Relaxed point defects in Cu2CdGeS4 (I-4)

Each is one defect in a periodic cell, named by the atoms that it adds and removes. Nearby atoms may have rearranged, and its site needn't be the most stable one. Unless it was free, the lattice is the bulk crystal's, which may come from another functional.

One interstitial H atom (Cd6Cu12Ge6HS24, charge +1), loosely relaxed in r2SCAN+rVV10:
49
Lattice="2.6882 -8.0647 -5.4222 2.6882 8.0647 -5.4222 8.0647 -2.6882 5.4222" pbc="T T T"
Cu 5.374 -0.004 -10.839
Cu 5.388 -2.678 -8.093
Ge 8.047 -0.021 -8.106
Cu 5.382 2.652 -8.116
S 9.289 -1.428 -6.857
S 6.837 -3.902 -6.795
S 3.928 -1.453 -6.819
S 6.858 1.414 -6.845
S 3.922 3.935 -6.847
Cd 5.353 -5.378 -5.376
Cu 2.693 -2.704 -5.382
Cu 8.106 -2.636 -5.351
Cd 5.352 0.045 -5.407
Cd 10.774 -0.022 -5.406
Cu 2.709 2.709 -5.39
Cu 8.045 2.691 -5.405
S 6.754 -1.459 -3.95
S 9.312 1.473 -3.963
S 6.791 3.911 -3.955
S 3.937 6.839 -3.958
S 6.781 -6.85 -3.922
S 3.941 -3.91 -3.922
S 9.318 -3.914 -3.913
S 12.183 -1.498 -3.941
S 3.913 1.461 -3.914
Cu 8.472 -0.375 -3.053
Cu 8.068 -5.407 -2.67
Ge 5.372 -2.717 -2.657
Ge 10.794 -2.738 -2.665
Cu 2.65 -0.031 -2.67
Ge 10.77 2.661 -2.676
Ge 5.266 2.809 -2.746
H 7.184 0.808 -2.135
S 9.547 4.123 -1.474
S 9.552 -6.649 -1.411
S 6.602 -4.123 -1.412
S 4.184 -1.25 -1.431
S 9.607 -1.329 -1.374
S 1.215 1.27 -1.419
S 6.43 1.47 -1.231
Cd 2.687 -2.657 -0.001
Cd 8.061 -2.713 0.046
Cu 5.339 -0.042 0.081
Cd 8.206 2.794 0.126
S 9.488 -4.183 1.483
S 6.655 -1.221 1.474
S 9.515 1.206 1.505
Cu 5.364 -2.677 2.697
Ge 8.066 -0.002 2.749

One interstitial H atom (Cd6Cu12Ge6HS24, charge -1), loosely relaxed in r2SCAN+rVV10:
49
Lattice="2.6882 -8.0647 -5.4222 2.6882 8.0647 -5.4222 8.0647 -2.6882 5.4222" pbc="T T T"
Cu 5.25 -2.612 -8.172
Ge 8.003 -0.056 -8.092
S 6.723 -3.942 -7.01
S 9.285 -1.425 -6.831
S 3.929 -1.343 -6.834
S 6.877 1.421 -6.824
S 3.937 4.015 -6.836
Cu 7.936 -2.663 -5.548
Cu 2.678 -7.992 -5.391
Cd 5.373 -5.373 -5.417
Cu 2.76 -2.649 -5.418
Cd 5.408 -0.032 -5.379
Cd 10.825 -0.038 -5.362
Cu 2.734 2.742 -5.393
H 8.115 -5.327 -5.212
S 8.831 -4.455 -4.433
S 3.957 1.473 -3.991
S 9.371 1.499 -3.972
S 6.811 3.919 -3.951
S 3.911 6.836 -3.979
S 6.717 -6.935 -3.932
S 3.991 -3.89 -3.938
S 6.889 -1.482 -3.945
S 12.268 -1.392 -3.89
Ge 10.615 -2.764 -2.878
Cu 2.74 -5.327 -2.651
Ge 5.436 -2.681 -2.712
Cu 2.698 0.013 -2.73
Cu 8.169 0.002 -2.704
Ge 5.355 2.691 -2.729
Cu 7.957 -5.491 -2.581
S 4.186 -1.26 -1.474
S 6.58 1.206 -1.548
S 1.214 1.283 -1.471
S 9.557 -6.62 -1.409
S 6.622 -4.076 -1.392
S 9.614 -1.191 -1.41
S 9.577 4.152 -1.446
Cd 8.142 2.618 -0.126
Cu 5.401 -5.359 0.025
Cd 2.731 -2.637 0.029
Cd 8.147 -2.594 -0.025
Cu 5.378 0.011 -0.004
S 9.513 -4.14 1.439
S 6.631 -1.209 1.455
S 9.462 1.234 1.452
Ge 8.105 -5.344 2.712
Cu 5.381 -2.67 2.72
Ge 8.043 0.027 2.714

One interstitial H atom (Cd6Cu12Ge6HS24, atomic moments summing to 0.7 μB), loosely relaxed in r2SCAN+rVV10:
49
Lattice="2.6882 -8.0647 -5.4222 2.6882 8.0647 -5.4222 8.0647 -2.6882 5.4222" pbc="T T T"
Cu 5.358 0.005 -10.805
Cu 5.412 -2.669 -8.08
Ge 8.046 -0.017 -8.093
Cu 5.389 2.681 -8.084
S 6.83 -3.903 -6.798
S 3.908 -1.458 -6.845
S 9.293 -1.414 -6.84
S 6.862 1.418 -6.828
S 3.903 3.945 -6.833
Cd 5.389 -5.355 -5.388
Cu 2.688 -2.697 -5.379
Cu 8.071 -2.645 -5.377
Cd 10.774 -0.004 -5.397
Cd 5.302 0.064 -5.419
S 9.324 -3.894 -3.955
S 6.727 -1.444 -3.987
S 3.776 1.365 -3.994
S 9.284 1.474 -3.974
S 6.938 4.068 -4.047
S 6.778 -6.859 -3.915
S 3.938 -3.91 -3.923
S 12.181 -1.471 -3.918
S 3.936 6.846 -3.948
Cu 8.427 -0.369 -3.066
Ge 5.321 2.769 -2.837
Cu 8.104 -5.407 -2.712
Ge 5.372 -2.699 -2.675
Ge 10.777 -2.734 -2.676
Cu 2.614 -0.04 -2.668
Ge 10.741 2.649 -2.675
H 7.212 0.72 -2.023
S 6.641 -4.112 -1.473
S 4.181 -1.239 -1.451
S 9.558 -6.648 -1.418
S 9.562 -1.326 -1.41
S 1.217 1.268 -1.381
S 9.559 4.107 -1.431
S 6.467 1.386 -1.12
Cu 5.387 -5.328 -0.026
Cd 2.698 -2.646 0
Cu 10.734 0.011 0.004
Cd 8.049 -2.711 0.05
Cu 5.326 -0.101 0.135
Cd 8.197 2.742 0.127
S 9.461 -4.2 1.491
S 6.688 -1.231 1.524
S 9.546 1.209 1.524
Cu 5.408 -2.653 2.763
Ge 8.103 0.001 2.759
